Relaxed structures from a DFT study of one Cr atom on free-standing monolayer 1T-TiS2 with two S vacancies, one in each face and as close as they can be

They can include metastable forms and reference structures, such as a clean host or a free molecule. Learned potentials proposed many of the starting structures, and made any amorphous part.

A slab (CrS30Ti16, net moment 2 μB), relaxed in r2SCAN+rVV10:
47
Lattice="13.645 0 0 -6.8225 11.8169 0 0 0 17" pbc="T T F"
S 10.963 2.648 6.546
S 7.508 2.471 6.593
S 9.219 5.469 6.63
S 4.129 2.406 6.729
S 0.772 2.506 6.691
S 2.477 5.434 6.741
S 5.792 5.428 6.694
S -0.883 5.498 6.68
S -2.656 8.356 6.746
S 7.536 8.407 6.842
S -0.902 11.249 6.803
S -4.452 11.254 6.823
S 0.784 8.437 6.879
S 4.144 8.413 6.941
Ti -0.966 1.84 8.027
Ti 9.186 1.801 7.979
Ti 11.002 4.508 8.012
S 10.953 0.115 8.112
Ti 2.464 1.42 8.147
Ti 5.835 1.471 8.128
Ti 4.137 4.409 8.148
Ti 7.481 4.486 8.071
Ti -0.998 7.305 8.129
Ti 9.337 7.251 8.106
Ti 0.793 4.482 8.183
Ti 5.927 7.221 8.249
Ti -2.661 10.317 8.164
Ti 2.374 7.227 8.278
Ti -5.807 10.09 8.402
Ti 0.477 10.188 8.412
Ti 4.164 9.756 8.729
S 0.497 0.409 9.398
S 7.76 0.507 9.372
S 5.898 3.395 9.525
S 9.283 3.471 9.471
S 4.152 0.504 9.58
S 2.53 3.436 9.636
S -1.103 3.554 9.591
S 4.167 6.291 9.639
S 7.641 6.302 9.597
S -2.672 6.401 9.566
S 0.677 6.355 9.665
S -4.247 9.237 9.717
S -1.073 9.277 9.725
S 2.297 9.236 9.844
S 6.029 9.192 9.841
Cr 0.68 2.429 10.453

A slab (CrS30Ti16, net moment 2 μB), relaxed in r2SCAN+rVV10:
47
Lattice="13.645 0 0 -6.8225 11.8169 0 0 0 17" pbc="T T F"
S 0.984 2.605 6.764
S 10.82 2.621 6.787
S 4.376 2.568 6.948
S 7.519 2.553 6.97
S -0.892 5.531 7.019
S 2.606 5.497 7.077
S 9.228 5.518 7.055
S -2.626 8.388 7.138
S -0.847 11.291 7.112
S 5.915 5.453 7.163
S 0.888 8.419 7.172
S 7.581 8.346 7.266
S 4.29 8.368 7.308
S -4.506 11.263 7.267
S 2.831 11.333 7.436
Ti -0.915 2.075 7.832
Ti 2.781 1.57 8.176
Ti 9.069 1.666 8.303
Ti 0.87 4.596 8.367
Ti 10.933 4.553 8.37
Ti 5.925 1.501 8.515
Ti -0.891 7.427 8.485
Ti -2.538 10.362 8.508
Ti 4.27 4.45 8.556
Ti 7.572 4.512 8.569
Ti 2.487 7.3 8.638
Ti 9.391 7.3 8.61
Ti 0.846 10.365 8.569
Ti 5.913 7.231 8.777
Ti 7.717 10.009 8.762
Ti 4.218 9.998 8.865
S 12.857 0.053 8.961
S -0.935 3.421 9.702
S 4.144 0.537 9.848
S 2.409 3.287 9.844
S 9.392 3.396 9.834
S 7.684 0.572 9.892
S -2.539 6.392 9.935
S -0.88 9.402 9.946
S 5.913 3.431 9.964
S 0.747 6.364 9.952
S 4.158 6.291 10.088
S 7.714 6.312 10.086
S -4.223 9.337 10.08
S 2.47 9.315 10.143
Cr 0.663 1.644 10.151
S 5.991 9.179 10.236

A slab (CrS30Ti16, net moment 2 μB), relaxed in r2SCAN+rVV10:
47
Lattice="13.645 0 0 -6.8225 11.8169 0 0 0 17" pbc="T T F"
S 0.984 2.602 6.782
S 10.84 2.617 6.792
S 4.376 2.579 6.95
S 7.533 2.563 6.966
S -0.884 5.538 7.023
S 2.617 5.509 7.091
S 9.237 5.522 7.054
S -2.611 8.397 7.136
S -0.844 11.31 7.103
S 5.938 5.452 7.182
S 0.88 8.432 7.183
S 4.291 8.393 7.318
S 7.586 8.352 7.269
S -4.507 11.278 7.272
S 2.829 11.336 7.417
Ti -0.905 2.06 7.852
Ti 2.799 1.568 8.181
Ti 9.074 1.647 8.289
Ti 0.868 4.617 8.368
Ti 10.957 4.552 8.359
Ti 5.936 1.487 8.498
Ti -0.888 7.449 8.502
Ti -2.524 10.375 8.533
Ti 4.278 4.474 8.565
Ti 7.59 4.512 8.582
Ti -4.224 7.315 8.591
Ti 2.469 7.323 8.645
Ti 0.813 10.377 8.605
Ti 5.899 7.267 8.777
Ti 7.739 10.02 8.76
Ti 4.173 10.038 8.869
S 12.856 0.056 9.019
S -0.93 3.43 9.708
S 2.419 3.293 9.839
S 9.396 3.389 9.818
S 4.16 0.549 9.863
S 7.689 0.588 9.904
S -2.544 6.385 9.937
S 5.927 3.439 9.954
S 0.751 6.357 9.972
S -0.877 9.379 9.972
S 4.157 6.299 10.093
S 7.712 6.306 10.072
S -4.23 9.323 10.091
Cr 0.672 1.662 10.174
S 5.984 9.174 10.218
S 2.473 9.315 10.166

A slab (CrS30Ti16), relaxed in r2SCAN+rVV10:
47
Lattice="13.645 0 0 -6.8225 11.8169 0 0 0 17" pbc="T T F"
Cr 2.59 3.513 6.382
S 0.784 2.429 7.258
S 4.369 2.387 7.318
S -0.897 5.471 7.338
S 2.634 5.583 7.297
S 11.087 2.453 7.397
S 9.352 5.443 7.443
S 6.069 5.452 7.426
S 7.721 2.401 7.463
S 0.873 8.381 7.462
S -2.566 8.452 7.585
S 4.338 8.477 7.607
S -0.877 11.243 7.561
S 2.663 11.245 7.574
S 7.708 8.545 7.702
Ti 0.857 4.547 8.676
Ti 2.623 1.772 8.799
Ti -2.587 4.506 8.819
Ti 4.38 4.499 8.778
Ti -0.772 7.299 8.848
Ti 6.077 1.425 8.911
Ti 9.418 1.459 8.872
Ti -0.896 1.791 8.861
Ti 7.724 4.413 8.893
Ti 2.525 7.306 8.876
Ti 0.888 10.293 8.907
Ti -4.154 7.272 8.979
Ti 5.93 7.27 8.978
Ti -2.25 10.156 9.166
Ti 4.025 10.158 9.195
S 0.879 0.26 9.52
Ti 7.709 9.803 9.56
S 4.138 0.498 10.117
S 11.258 0.5 10.183
S 5.966 3.43 10.237
S -0.789 3.54 10.241
S 2.569 3.518 10.177
S 7.713 0.513 10.322
S 9.428 3.43 10.268
S -2.462 6.335 10.338
S 4.237 6.314 10.317
S 7.707 6.303 10.346
S 0.876 6.356 10.28
S -0.689 9.238 10.463
S 2.452 9.237 10.478
S -4.049 9.208 10.608
S 5.827 9.2 10.618

A slab (CrS30Ti16, net moment 4 μB), relaxed in r2SCAN+rVV10:
47
Lattice="13.645 0 0 -6.8225 11.8169 0 0 0 17" pbc="T T F"
Cr 2.438 3.43 6.553
S 4.403 2.487 7.357
S 10.981 2.564 7.432
S 2.546 5.532 7.405
S 7.693 2.481 7.489
S 5.98 5.434 7.479
S 9.325 5.414 7.452
S -0.878 5.453 7.476
S 7.701 8.268 7.458
S -2.564 8.389 7.513
S 0.818 8.394 7.499
S -0.883 11.345 7.488
S 0.748 2.27 7.612
S 4.235 8.452 7.558
S 2.571 11.298 7.56
S -4.458 11.347 7.71
Ti 2.863 1.6 8.815
Ti 6.05 1.479 8.939
Ti 9.266 1.48 8.921
Ti 12.502 1.914 8.909
Ti 0.834 4.491 8.882
Ti 4.343 4.535 8.929
Ti 10.991 4.586 8.908
Ti 2.458 7.323 8.922
Ti 5.916 7.35 8.925
Ti 9.439 7.263 8.935
Ti -0.872 7.41 8.884
Ti 0.73 10.341 8.92
Ti 7.672 4.449 8.96
Ti 7.907 9.895 8.97
Ti -2.502 10.334 8.953
Ti 3.958 10.184 9.094
S 11.241 0.487 10.181
S 2.546 3.422 10.25
S 6.004 9.511 10.21
S 4.255 0.528 10.335
S 5.947 3.468 10.325
S 9.348 3.46 10.329
S 0.809 6.407 10.34
S 7.649 6.388 10.343
S 7.673 0.488 10.378
S -0.91 3.585 10.373
S -2.537 6.42 10.385
S 4.219 6.417 10.351
S -4.189 9.25 10.439
S -0.877 9.33 10.368
S 2.425 9.293 10.447

A slab (CrS30Ti16, net moment 4 μB), relaxed in r2SCAN+rVV10:
47
Lattice="13.645 0 0 -6.8225 11.8169 0 0 0 17" pbc="T T F"
Cr 0.742 3.294 6.744
S -3.985 11.311 6.75
S 7.744 8.329 6.791
S 4.357 2.548 6.898
S -2.453 8.283 6.925
S -0.699 11.381 6.887
S 7.745 2.556 6.998
S 9.414 5.398 7.023
S 5.959 5.453 6.997
S 0.861 8.358 7.029
S 4.213 8.434 7.014
S 2.645 11.387 7.068
S 11.117 2.553 7.217
S 2.393 5.279 7.169
S -0.742 5.273 7.281
S 0.526 1.006 7.731
Ti -5.659 10.195 8.041
Ti -2.416 10.314 8.236
Ti 2.943 1.431 8.251
Ti 5.955 7.442 8.337
Ti 6.101 1.532 8.372
Ti -4.215 7.353 8.364
Ti 2.536 7.392 8.45
Ti 0.798 10.387 8.374
Ti 9.262 1.53 8.526
Ti 4.319 4.511 8.476
Ti 7.656 4.51 8.467
Ti -0.856 7.494 8.46
Ti 10.963 4.615 8.647
Ti 4.006 10.225 8.559
Ti 12.376 1.847 8.927
Ti 0.863 4.743 9.03
S 6.141 9.692 9.446
S 4.321 0.46 9.746
S -4.247 9.486 9.654
S 2.536 3.249 9.775
S 5.968 3.47 9.845
S 4.319 6.466 9.838
S 7.656 6.532 9.791
S -0.818 9.417 9.812
S 7.625 0.486 9.877
S 9.274 3.522 9.949
S -2.585 6.585 9.93
S 2.495 9.363 9.942
S 10.992 0.447 10.003
S 0.879 6.681 10.126
S -0.927 3.646 10.256
